Relaxed surfaces of Sc2GeS5 (Imm2)

Miller indices refer to the conventional cell with roughly a = 3.7 Å, b = 18.6 Å, c = 5.1 Å. A slab's termination, or an adsorbate's site, needn't be the most stable one. Unless it was free, the lattice is the bulk crystal's, which may come from another functional.

A (010) slab (4 Ge, 20 S and 8 Sc atoms), relaxed in r2SCAN:
32
Lattice="3.6726 0 0 0 10.3414 0 0 0 33.2687" pbc="T T F"
S 1.836 2.551 6.891
Ge 0 2.553 8.233
S 0 0.522 9.213
S 0 4.591 9.205
Sc 1.836 0.052 10.984
Sc 1.836 5.065 10.972
S 1.836 7.734 11.165
S 1.836 2.561 11.437
S 0 5.163 12.764
S 0 10.31 12.774
Sc 0 7.761 13.002
Sc 0 2.604 13.162
S 1.836 7.481 14.81
S 1.836 2.282 14.91
Ge 1.836 3.663 16.634
S 0 4.991 16.634
Ge 1.836 8.771 16.634
S 0 10.097 16.634
S 1.836 2.282 18.359
S 1.836 7.481 18.458
Sc 0 2.604 20.106
Sc 0 7.761 20.267
S 0 5.163 20.504
S 0 10.31 20.495
S 1.836 2.561 21.831
S 1.836 7.734 22.104
Sc 1.836 0.052 22.285
Sc 1.836 5.065 22.296
S 0 0.522 24.056
S 0 4.591 24.064
Ge 0 2.553 25.035
S 1.836 2.551 26.377

A (010) slab (2 Ge, 10 S and 4 Sc atoms), relaxed in r2SCAN with the first 6 atoms held:
16
Lattice="3.6726 0 0 0 5.1707 0 0 0 31.4926" pbc="T T F"
S 1.836 2.436 13.082
Ge 1.836 3.768 14.858
S 0 5.095 14.858
S 1.836 2.436 16.634
Sc 0 2.72 18.415
S 0 0.108 18.706
S 0 0.086 7.567
Sc 1.836 0.105 9.208
S 1.836 2.69 9.515
S 0 0.106 11.111
Sc 0 2.719 11.276
S 1.836 2.693 20.204
Sc 1.836 0.13 20.465
S 0 5.087 22.258
Ge 0 1.238 24.079
S 1.836 2.615 24.062

A (011) slab (3 Ge, 15 S and 6 Sc atoms), relaxed in r2SCAN with the first 8 atoms held:
24
Lattice="3.6726 0 0 1.8363 9.5413 0 0 0 28.6119" pbc="T T F"
S 3.673 6.567 12.427
Sc 1.836 4.861 12.935
S 3.673 3.07 13.144
S 1.836 9.192 14.106
Ge 3.673 1.721 14.907
Sc 3.673 7.555 14.862
S 1.836 5.835 15.319
S 1.836 2.081 16.185
S 3.672 1.38 7.457
S 3.672 4.645 7.629
Sc 1.836 3.083 8.321
S 1.837 7.525 8.834
Ge 3.673 0.13 9.251
Sc 3.673 5.955 9.779
S 1.837 0.857 10.436
S 1.836 4.345 10.478
S 3.673 8.035 17.344
Sc 1.836 6.317 17.934
S 3.673 4.511 18.243
Sc 3.673 8.959 19.629
S 3.673 1.2 19.697
Ge 3.673 3.378 20.147
S 1.836 7.406 20.232
S 1.837 3.819 21.419

A (001) slab (4 Ge, 20 S and 8 Sc atoms), relaxed in r2SCAN with the first 9 atoms held:
32
Lattice="3.6726 0 0 0 18.3687 0 0 0 25.3152" pbc="T T F"
Ge 1.836 9.184 11.367
S 0 1.776 12.621
S 0 16.593 12.621
S 0 9.184 12.695
Sc 1.836 3.556 12.905
S 0 5.336 12.879
S 0 13.032 12.879
Sc 1.836 14.812 12.905
Ge 0 0 13.953
S 0 1.849 7.065
S 0 16.519 7.065
S 0 5.171 7.716
S 0 13.198 7.716
Sc 1.836 3.507 7.938
Sc 1.836 14.861 7.938
Ge 0 0 8.283
S 1.836 0 9.645
S 1.836 7.435 9.994
S 1.836 10.934 9.994
Sc 0 5.646 10.213
Sc 0 12.722 10.213
S 1.836 3.835 10.361
S 1.836 14.534 10.361
S 1.836 0 15.299
Sc 0 5.566 15.315
Sc 0 12.802 15.315
S 1.836 3.919 15.456
S 1.836 14.449 15.456
S 1.836 7.346 15.717
S 1.836 11.022 15.717
Ge 1.836 9.184 16.947
S 0 9.184 18.299
